Relaxed surfaces of Ca2Ni3O8 (C2/m)

Miller indices refer to the conventional cell with roughly a = 10.9 Å, b = 5.8 Å, c = 4.9 Å, beta = 109.5°. A slab's termination, or an adsorbate's site, needn't be the most stable one. Unless it was free, the lattice is the bulk crystal's, which may come from another functional.

A (51-1) slab (12 Ca, 18 Ni and 48 O atoms), relaxed in r2SCAN+U:
78
Lattice="7.5216 0 0 2.9722 9.4345 0 0 0 26.9812" pbc="T T F"
O 4.43 2.899 7.377
Ni 5.63 4.142 8.007
O 6.604 5.569 8.211
O 2.178 1.526 8.305
O 3.286 5.808 8.274
Ca 5.218 1.153 8.43
Ni 3.047 3.154 8.518
O 7.263 0.596 8.728
Ni 8.025 2.226 8.942
O 3.96 4.756 8.884
O 6.396 3.018 9.245
O 1.481 3.75 9.243
Ca 8.525 5.957 9.287
O 6.987 9.027 9.363
Ca 5.161 6.762 9.485
O 4.519 8.751 9.836
Ni 2.649 0.704 9.98
O 3.637 2.334 10.032
O 9.446 7.861 10.321
Ni 2.971 9.417 10.463
O 1.073 1.496 10.691
O 6.953 6.991 10.853
Ni 7.791 8.619 10.972
O 5.899 0.707 11.092
Ca 5.415 2.902 11.367
O 3.972 6.157 11.38
O 3.397 0.179 11.583
Ca 1.98 3.499 11.581
O 8.901 5.636 11.707
Ni 2.504 7.093 11.987
O 3.318 8.741 12.173
O 6.316 4.776 12.337
Ni 7.356 6.312 12.509
O 8.391 7.871 12.648
O 3.785 3.936 12.78
Ni 4.66 5.563 12.968
O 5.797 6.989 13.286
O 8.276 3.001 13.397
Ca 5.159 9.108 13.41
Ca 6.349 0.422 13.571
O 3.232 6.53 13.585
O 5.711 2.542 13.696
Ni 6.847 3.968 14.013
O 7.723 5.595 14.201
O 3.117 1.659 14.333
Ni 4.152 3.218 14.472
O 5.192 4.755 14.644
O 0.668 0.79 14.809
Ni 1.483 2.438 14.994
O 2.607 3.895 15.274
Ca 2.006 6.032 15.4
O 8.111 9.352 15.398
O 7.536 3.374 15.602
Ca 6.093 6.628 15.614
O 5.608 8.824 15.89
Ni 3.716 0.912 16.009
O 4.555 2.54 16.128
O 2.914 8.035 16.29
Ni 1.015 0.114 16.518
O 2.062 1.669 16.661
O 7.871 7.197 16.949
Ni 8.858 8.827 17.001
O 6.989 0.78 17.146
Ca 6.347 2.769 17.496
O 4.521 0.503 17.618
Ca 2.982 3.574 17.694
O 2.505 5.781 17.738
O 5.112 6.513 17.736
Ni 3.482 7.305 18.039
O 7.548 4.774 18.097
O 4.245 8.935 18.253
Ni 8.46 6.377 18.463
Ca 6.29 8.378 18.552
O 8.222 3.723 18.707
O 9.329 8.005 18.676
O 4.904 3.961 18.77
Ni 5.877 5.388 18.974
O 7.078 6.632 19.604

A (132) slab (16 Ca, 24 Ni and 64 O atoms), relaxed in r2SCAN+U:
104
Lattice="8.8996 0 0 -3.1419 11.4151 0 0 0 26.2588" pbc="T T F"
O 7.153 2.483 7.442
O 2.495 9.567 7.623
O 1.8 1.722 7.7
O -0.315 5.691 7.775
Ca 0.24 3.461 7.919
O 1.053 5.618 7.876
Ca 6.865 0.193 8.042
Ni 1.51 0.072 8.339
Ni 3.375 1.692 8.559
Ni 6 2.963 8.632
O 3.362 6.637 8.622
O 5.617 8.339 8.814
O 3.281 9.54 8.762
O -1.178 9.846 8.915
O 5.678 11.115 9.036
O 4.63 0.51 9.093
Ni 1.768 6.381 9.424
O 4.359 2.838 9.523
Ca 7.015 6.58 9.46
Ca 1.017 9.743 9.518
Ni 3.992 8.014 9.639
O 6.482 4.322 9.811
O 6.713 1.744 9.886
Ni 6.238 9.628 9.987
O 0.059 3.366 10.176
O 2.14 4.809 10.257
O 0.156 6.184 10.388
O 2.259 7.863 10.358
Ni 5.052 1.467 10.699
O 4.875 6.818 10.736
Ca 4.33 4.7 10.898
O 4.634 9.264 10.908
Ca 1.374 1.599 11.034
Ni 7.322 3.09 11.026
O -1.933 8.334 11.194
Ni 0.687 4.704 11.342
O -2.132 10.83 11.336
O 3.514 1.193 11.677
O 0.346 9.865 11.652
O 2.419 11.403 11.653
O 5.657 2.815 11.82
O 8.173 1.88 12.14
Ni 5.324 7.953 12.108
O -0.946 4.321 12.274
Ca 4.586 11.094 12.311
Ni -1.315 9.598 12.446
Ca 1.664 8.044 12.512
O 1.41 3.383 12.566
O 1.223 5.852 12.68
Ni 0.956 11.208 12.747
O 3.717 4.925 13.029
O 5.837 6.514 13.144
O 3.806 7.724 13.115
O 5.926 9.313 13.23
Ni -0.213 3.029 13.512
O -0.48 8.386 13.579
Ca -0.921 6.194 13.747
O -0.666 10.854 13.693
Ni 2.058 4.64 13.813
Ca 5.057 3.144 13.948
O 1.689 9.916 13.984
O 4.612 0.942 14.119
Ni 4.319 6.285 14.151
O 7.127 0.007 14.439
O 0.371 1.63 14.582
O 7.223 2.835 14.606
O 0.397 4.372 14.607
O 2.876 3.408 14.923
Ni 0.056 9.534 14.917
O 2.676 5.903 15.064
Ca 2.511 1.223 15.225
Ni 2.32 11.148 15.233
O 5.009 4.973 15.351
Ca 5.313 9.538 15.361
O 4.768 7.42 15.523
Ni 7.732 1.355 15.56
O -1.516 6.374 15.901
O 0.587 8.053 15.871
O -1.396 9.429 16.002
O 0.685 10.872 16.083
Ni 3.405 4.609 16.271
O 6.072 1.078 16.373
O 3.16 9.915 16.448
Ni 5.65 6.224 16.62
Ca -0.273 4.495 16.741
O 5.284 11.4 16.736
Ca 2.628 7.658 16.799
Ni -1.025 7.857 16.835
O 8.155 2.312 17.166
O 3.965 3.122 17.223
O 1.922 4.392 17.344
O 4.026 5.899 17.444
O 6.362 4.698 17.497
O 6.281 7.6 17.637
Ni 3.643 11.274 17.627
Ni 0.51 1.13 17.7
Ni 2.376 2.751 17.92
Ca 5.92 2.629 18.217
Ca 0.503 10.776 18.339
O -0.31 8.619 18.383
O 1.058 8.546 18.484
O 2.085 1.1 18.558
O 7.148 4.671 18.635
O 5.632 0.339 18.817

A (31-2) slab (10 Ca, 15 Ni and 40 O atoms), relaxed in r2SCAN+U:
65
Lattice="6.6403 0 0 -0.5578 10.1578 0 0 0 25.7301" pbc="T T F"
O 1.125 6.709 7.632
O 0.769 8.016 7.583
O 3.718 0.834 8.037
O 4.738 7.632 8.322
Ni 5.978 8.834 8.544
Ca 1.808 1.714 8.573
Ni 1.681 5.508 8.747
O 4.617 3.296 8.817
Ca 2.801 8.806 8.771
Ni 4.851 1.523 9.23
O 1.941 3.775 9.229
O 0.63 9.854 9.275
O 4.775 9.854 9.615
O 3.312 5.693 9.755
O 6.526 1.774 10.032
Ni 3.54 3.869 10.193
O 0.857 5.885 10.31
Ca 5.359 6.569 10.265
O 3.535 2 10.405
Ni 0.088 0.043 10.754
O 2.376 8.085 10.945
Ca 0.463 3.643 11.117
O 4.995 4.302 11.241
Ni 2.384 6.279 11.313
O -0.349 8.421 11.321
O 2.603 4.431 11.837
O 1.523 0.322 11.901
O 3.983 6.445 12.224
O 5.713 0.369 12.289
Ni 1.212 8.615 12.306
Ca 3.616 1.09 12.553
O 1.283 6.83 12.654
Ni 4.17 4.709 12.865
O 0.417 2.588 13.077
Ca 4.724 8.328 13.177
Ni 0.487 0.803 13.424
O 2.627 9.049 13.441
O 4.357 2.973 13.506
O 0.177 9.095 13.829
O 5.737 4.987 13.893
O 2.048 0.997 14.409
Ni 5.956 3.139 14.417
O 3.345 5.116 14.489
Ca 1.237 5.775 14.613
O 5.964 1.333 14.785
Ni 1.612 9.375 14.976
O 4.805 7.417 15.326
O 0.842 3.532 15.42
Ca 2.981 2.849 15.465
Ni 4.8 5.549 15.537
O 1.814 7.644 15.698
O 5.028 3.725 15.975
O 3.008 9.721 16.115
O -0.241 5.643 16.501
Ni 3.489 7.894 16.5
O 0.512 9.721 16.456
O 3.723 6.122 16.913
Ca 5.539 0.611 16.959
Ni 0.019 3.909 16.983
Ni 2.362 0.584 17.187
Ca -0.108 7.704 17.158
O 3.602 1.786 17.408
O 4.622 8.583 17.693
O 0.931 1.402 18.147
O 0.575 2.708 18.098

A (112) slab (12 Ca, 18 Ni and 48 O atoms), relaxed in r2SCAN+U with the first 28 atoms held:
78
Lattice="6.1546 0 0 2.2504 11.8216 0 0 0 26.6035" pbc="T T F"
O 1.892 9.328 11.2
O 4.502 1.955 11.457
O 2.442 0.819 11.551
O 1.147 5.269 11.807
Ni 4.131 0.233 11.992
O 3.368 6.741 12.293
O 6.001 10.184 12.28
Ca 6.101 3.258 12.38
Ni 2.852 4.963 12.49
Ca 5.759 6.669 12.601
O 2.336 3.185 12.688
O 8.108 11.564 12.701
Ni 7.729 9.693 12.989
O 4.557 4.658 13.174
O 3.263 9.107 13.43
O 7.357 7.971 13.524
O 3.812 0.599 13.781
Ni 2.891 7.385 13.965
O 6.033 2.071 14.266
O 2.512 5.514 14.253
Ca 4.862 10.409 14.353
Ni 5.517 0.293 14.464
Ca 2.269 1.999 14.574
O 4.619 6.894 14.674
O 7.252 10.336 14.661
Ni 4.239 5.023 14.963
O 3.318 11.809 15.147
O 5.928 4.437 15.403
O 4.967 9.925 6.399
O 5.532 10.968 7.046
O 5.689 2.822 8.03
Ni 5.203 9.395 8.06
O 1.786 4.24 8.323
O 4.791 7.628 8.341
Ca 4.664 0.832 8.357
Ca 4.15 4.274 8.575
O 0.74 0.749 8.705
Ni 1.189 2.486 8.657
O 6.828 9.001 8.858
O 3.019 2.155 9.182
Ni 6.352 7.191 9.204
O 1.863 6.563 9.487
O 5.898 5.482 9.562
O 4.684 9.911 9.754
Ni 1.44 4.878 10.007
Ca 3.443 7.914 10.337
O 6.849 11.411 10.299
O 1.071 3.045 10.36
Ni 6.367 9.644 10.542
Ca 3.113 11.389 10.538
O 3.181 4.401 10.704
O 5.804 7.877 10.759
Ni 2.813 2.532 11
O 3.861 3.316 15.54
O 2.592 7.74 15.767
Ni 5.553 2.719 15.958
O 5.163 0.862 16.242
O 4.888 9.192 16.252
Ca 1.374 5.65 16.401
Ni 4.281 7.425 16.452
Ca 7.232 9.157 16.497
O 1.136 2.207 16.588
O 3.772 5.661 16.654
Ni 0.743 0.381 16.926
O 5.968 7.022 17.252
O 4.69 11.645 17.31
O 2.534 10.523 17.422
O 5.365 3.058 17.781
Ni 4.241 9.984 17.797
O 3.896 8.095 18.196
Ni 1.019 2.719 18.305
O 1.461 4.466 18.258
Ca 4.193 0.838 18.413
Ca 3.667 4.298 18.464
O 0.412 0.978 18.628
Ni 5.623 8.091 18.644
O 2.678 2.357 18.924
O 5.643 9.808 18.989

A (210) slab (12 Ca, 18 Ni and 48 O atoms), relaxed in r2SCAN+U:
78
Lattice="4.8753 0 0 1.2746 15.3939 0 0 0 26.8643" pbc="T T F"
O 1.119 2.765 7.826
Ni 0.567 4.379 7.999
O 4.742 6.148 7.989
Ca 3.102 1.746 8.414
O 3.79 3.901 8.594
O 2.246 7.157 8.67
Ni 3.138 5.59 8.797
O 5.228 14.976 8.931
Ca 3.136 9.119 8.963
O 4.195 12.599 8.999
O 3.379 11.481 9.237
O 1.541 4.993 9.466
Ni 0.721 6.68 9.597
O 5.039 8.459 9.734
Ni 3.714 14.247 9.671
O 1.627 0.59 9.852
O 4.106 5.864 10.349
Ca 1.203 11.719 10.309
O 2.151 13.689 10.468
Ni 1.273 15.342 10.537
O 3.978 1.577 10.595
Ca 4.896 3.586 10.771
O 2.168 9.601 10.843
O 1.283 7.085 11.322
O 4.574 14.739 11.35
Ni 2.449 1.053 11.523
Ni 5.527 8.79 11.493
O 1.906 2.811 11.693
O 4.677 10.514 11.757
O 0.904 0.259 12.158
Ca 3.071 6.151 12.312
O 3.975 8.215 12.341
Ni 3.07 9.853 12.463
O 2.15 11.469 12.553
Ca 3.056 13.496 12.699
O 4.001 3.977 12.787
O 3.01 1.43 13.243
O 1.465 9.191 13.181
Ni 2.451 3.167 13.418
Ni 5.499 10.923 13.447
O 4.94 12.661 13.622
O 1.61 4.899 13.684
O 3.95 10.114 14.078
Ca 4.894 0.594 14.166
O 0.925 2.621 14.312
Ni 4.88 4.237 14.402
O 3.976 5.875 14.523
Ca 4.879 7.939 14.553
O 2.171 13.831 14.707
O 3.273 3.577 15.107
O 1.169 11.28 15.171
Ni 5.501 13.037 15.342
Ni 2.423 5.3 15.372
O 1.791 7.005 15.542
O 4.65 14.745 15.515
O 0.907 4.489 16.022
Ca 3.054 10.505 16.093
O 3.972 12.513 16.269
Ni 3.077 14.142 16.327
O 0.924 0.402 16.396
O 3.844 8.226 16.515
Ca 1.871 2.372 16.556
O 1.448 13.501 17.013
O 2.912 5.631 17.13
Ni 5.511 15.237 17.193
Ni 2.354 7.41 17.268
O 1.534 9.098 17.398
O 4.571 2.609 17.628
O 3.755 1.492 17.865
Ca 4.814 4.971 17.901
O 3.997 14.508 17.934
Ni 4.812 8.501 18.067
O 0.829 6.933 18.194
O 4.161 10.19 18.27
Ca 4.848 12.344 18.45
O 3.208 7.943 18.875
Ni 2.508 9.712 18.866
O 1.956 11.326 19.038

A (311) slab (10 Ca, 15 Ni and 40 O atoms), relaxed in r2SCAN+U:
65
Lattice="7.5216 0 0 -2.1461 8.6369 0 0 0 26.4751" pbc="T T F"
O 5.076 2.579 7.893
Ca 5.244 0.195 8.316
O 4.596 7.035 8.278
Ni 4.26 5.224 8.437
O 4.087 3.386 8.481
O 5.987 5.19 8.756
O 1.458 7.558 8.828
O 0.902 4.056 8.877
Ni 1.242 5.755 9.072
Ni -1.439 6.86 9.325
O 1.255 0.015 9.558
Ca 6.565 3.127 9.589
O 2.901 5.336 9.629
O 6.228 0.804 10.149
Ca 2.441 3.041 10.198
O 3.701 1.188 10.332
O 0.104 6.395 10.336
Ni 0.735 8.188 10.438
O 5.215 7.117 10.958
Ni 0.234 0.322 11.072
O 0.609 2.12 11.165
O 2.223 7.955 11.544
Ni 5.065 1.03 11.565
O 5.603 2.898 11.735
Ca 3.373 6.052 11.758
O -0.346 8.469 11.93
O 3 3.756 12.301
Ca -0.779 6.144 12.509
O 6.679 0.721 12.582
O 0.431 4.253 12.639
Ni -0.287 2.562 12.718
O 4.165 1.465 13.14
Ni 4.549 3.295 13.238
O 4.934 5.125 13.335
O 1.146 2.337 13.836
Ni 1.864 4.028 13.757
O 2.42 5.869 13.893
Ca 2.356 0.446 13.966
O 6.099 2.834 14.174
O -0.223 6.758 14.545
Ca 5.726 0.538 14.717
O 3.495 3.692 14.74
Ni 4.034 5.56 14.91
O 4.73 7.272 14.931
O 0.968 4.47 15.31
Ni 1.343 6.268 15.403
O 1.738 8.11 15.517
Ni -1.304 7.039 16.038
O 1.473 0.195 16.139
O 5.398 5.402 16.143
Ca -0.864 3.549 16.277
O 2.871 5.786 16.326
O 6.197 1.254 16.846
Ca 2.533 3.463 16.886
O 0.322 6.575 16.917
Ni 0.87 8.367 17.15
Ni 0.335 0.835 17.403
O 0.675 2.534 17.598
O 5.495 7.669 17.647
O 3.112 1.4 17.719
Ni 4.839 1.366 18.038
O 5.012 3.204 17.994
Ca 3.854 6.395 18.159
O 2.357 8.192 18.197
O 4.023 4.011 18.582

A (312) slab (14 Ca, 21 Ni and 56 O atoms), relaxed in r2SCAN+U:
91
Lattice="8.8996 0 0 -1.5563 10.0534 0 0 0 26.9786" pbc="T T F"
O 6.34 1.357 7.031
Ca 8.201 1.915 8.138
Ni 5.614 0.392 8.183
O -1.057 9.963 8.474
O -0.615 6.252 8.641
O 4.982 8.873 8.579
O 1.029 3.103 8.907
O 7.358 3.859 9.038
Ni 0.069 4.667 8.98
O 3.989 6.345 9.038
O 2.611 9.622 8.951
Ni 3.468 8.049 9.307
Ca 6.184 5.871 9.375
Ca 0.02 8.183 9.404
O 8.798 0.289 9.673
O 6.339 1.036 9.785
Ni 2.63 5.608 10.003
O 1.987 7.286 9.958
O 3.308 3.871 10.178
Ni 5.682 9.429 10.228
O 1.003 4.861 10.507
O 6.639 7.873 10.451
O 2.163 1.335 10.692
Ni 1.642 3.088 10.661
O 4.087 8.768 10.862
Ca 4.254 0.675 11.036
Ca 6.843 2.97 11.081
O 0.108 2.296 11.378
O 5.585 4.928 11.383
Ni 0.725 0.571 11.455
O -0.12 8.852 11.712
O 3.106 5.828 11.794
Ni 3.933 4.197 11.911
O 6.393 9.798 11.94
O 4.788 2.561 12.138
Ni 7.119 8.001 12.241
O 7.671 6.246 12.284
O 2.271 3.521 12.366
Ca 0.903 5.572 12.696
Ca 3.505 7.797 12.79
O 5.648 7.196 12.98
O 2.199 9.796 13.043
Ni 6.2 5.434 13.058
O 1.233 0.719 13.214
O 6.906 3.668 13.336
Ni 0.515 9.132 13.489
O 4.58 4.544 13.643
O 1.353 7.492 13.765
Ni 5.286 2.778 13.921
O -1.169 8.469 13.936
O 5.838 1.016 13.999
Ca 7.981 0.414 14.189
Ca 1.684 2.639 14.283
O 0.316 4.691 14.612
Ni 4.367 0.21 14.738
O 3.815 1.965 14.695
O 6.698 5.651 14.841
O 3.537 8.467 15.039
Ni 7.553 4.015 15.068
O 8.38 2.384 15.184
O 1.151 9.413 15.267
Ni 1.862 7.64 15.524
O 5.901 3.284 15.596
O 2.478 5.916 15.601
Ca 4.643 5.242 15.898
Ca 7.232 7.537 15.942
O 5.843 9.497 16.116
Ni 0.944 5.123 16.318
O 0.423 6.877 16.287
O 4.847 0.338 16.528
O 1.583 3.351 16.471
O 8.178 4.34 16.801
Ni 4.248 8.836 16.751
O 0.599 0.926 17.021
Ni -0.043 2.604 16.976
O 5.147 7.176 17.193
O 2.688 7.922 17.305
Ca 2.566 0.029 17.575
Ca 5.302 2.34 17.604
Ni 8.018 0.163 17.672
O 7.497 1.866 17.941
O 4.128 4.352 17.941
Ni 2.517 3.545 17.998
O 7.319 8.643 18.028
O 1.558 5.108 18.071
O 3.201 1.96 18.338
O 4.948 9.392 18.399
O 2.087 8.302 18.505
Ca 3.285 6.297 18.84
Ni 5.872 7.82 18.795
O 5.146 6.855 19.947

A (021) slab (20 Ca, 30 Ni and 80 O atoms), relaxed in r2SCAN+U:
130
Lattice="10.8955 0 0 3.2223 10.8395 0 0 0 26.9891" pbc="T T F"
O 3.7 7.502 7.634
O 0.54 0.131 7.687
O 2.955 4.99 7.824
O 8.029 1.7 7.897
O 10.188 10.312 7.958
O 2.306 2.287 8.105
Ca 5.125 9.212 8.108
Ca 8.904 3.72 8.17
O 6.967 5.024 8.223
O 9.534 7.736 8.267
Ca 12.483 10.371 8.451
Ni 1.797 3.899 8.707
Ni 2.639 6.624 8.67
Ni 6.63 1.046 8.755
Ni 8.921 9.319 8.781
Ni 0.943 1.379 8.912
O 11.02 3.068 8.887
Ca 4.907 4.524 8.866
O 7.248 8.488 8.946
Ni 8.192 6.872 9.055
O 6.822 5.648 9.53
O 12.919 8.148 9.549
O 5.167 0.101 9.577
O 5.912 2.6 9.579
O 12.215 5.511 9.559
O 2.071 0.368 9.902
O 9.254 5.604 9.852
O 10.53 0.587 9.966
O 2.968 3.745 10.064
O 3.659 6.29 10.134
O 8.327 3.398 10.25
O 4.427 8.969 10.203
O 9.951 9.158 10.228
O 7.528 0.782 10.283
Ca 10.859 7.173 10.427
Ca 3.838 1.711 10.538
Ni 7.935 5.005 10.997
Ni 3.211 7.885 11.024
Ni 7.063 2.393 11.088
Ni 2.428 5.172 11.09
Ni 4.038 10.554 11.083
Ca 10.372 3.024 11.236
Ca 6.548 8.533 11.228
Ni 9.459 10.587 11.174
O 12.824 6.785 11.816
O 5.751 1.375 11.896
O 7.419 6.546 11.942
O 6.675 3.962 12.023
O 2.844 9.407 12.049
O 0.404 1.17 12.145
O 12.145 4.218 12.124
O 8.249 9.681 12.213
O 4.508 7.612 12.329
O 8.333 2.171 12.418
O 3.579 4.569 12.392
O 9.052 4.721 12.489
O 10.605 10.005 12.477
O 5.243 10.148 12.513
O 2.873 1.994 12.622
O 9.892 7.437 12.573
Ca 9.266 0.259 13.097
Ca 5.435 5.706 13.065
Ni 2.412 3.605 13.43
Ni 8.63 6.315 13.39
Ni 1.617 0.882 13.475
Ni 7.887 3.595 13.497
Ni 4.074 9.002 13.48
Ni 9.443 9.021 13.456
Ca 11.923 6.93 13.835
Ca 4.879 1.498 13.918
O 7.395 5.212 14.29
O 3.598 10.597 14.339
O 1.22 2.477 14.413
O 8.243 7.883 14.386
O 6.748 2.632 14.548
O 1.97 5.017 14.549
O 2.927 8.021 14.501
O 9.027 10.415 14.603
O 9.843 6.015 14.719
O 5.274 8.343 14.739
O 2.827 0.593 14.806
O 9.081 2.971 14.79
O 3.614 3.213 14.888
O 10.668 8.604 14.887
O 8.383 0.379 15.139
O 4.538 5.799 15.107
Ca 10.84 4.186 15.68
Ca 7.003 9.565 15.693
Ni 7.9 2.022 15.835
Ni 2.416 2.07 15.841
Ni 4.076 7.442 15.801
Ni 9.454 7.459 15.807
Ni 3.227 4.748 15.895
Ni 10.299 10.141 15.919
Ca 6.423 5.398 16.48
Ca 13.502 10.835 16.524
O 6.621 0.933 16.735
O 2.003 3.661 16.694
O 2.779 6.383 16.707
O 3.658 8.919 16.749
O 9.079 9.033 16.705
O 7.43 3.468 16.806
O 3.626 1.218 16.947
O 10.663 6.573 16.891
O 1.178 1.413 17.037
O 8.216 6.795 17
O 8.97 1.666 17.429
O 5.139 7.089 17.406
O 4.334 4.516 17.465
O 11.41 9.917 17.488
Ni 2.324 0.408 18.003
O 10.173 4.103 18.013
Ni 9.362 5.804 17.983
O 6.348 9.534 18.006
Ni 8.485 3.307 18.229
Ni 3.684 6.12 18.224
Ni 4.657 8.734 18.206
Ni 7.529 0.682 18.252
Ca 11.963 7.571 18.42
Ca 4.928 2.164 18.477
Ca 1.383 3.417 18.795
O 8.003 4.93 18.812
Ca 8.439 8.827 18.804
O 4.172 10.356 18.793
O 7.212 2.304 19.031
O 3.356 7.75 18.981
O 6.127 0.038 19.106
O 2.285 5.476 19.081
O 2.746 1.65 19.236
O 9.801 7.054 19.198
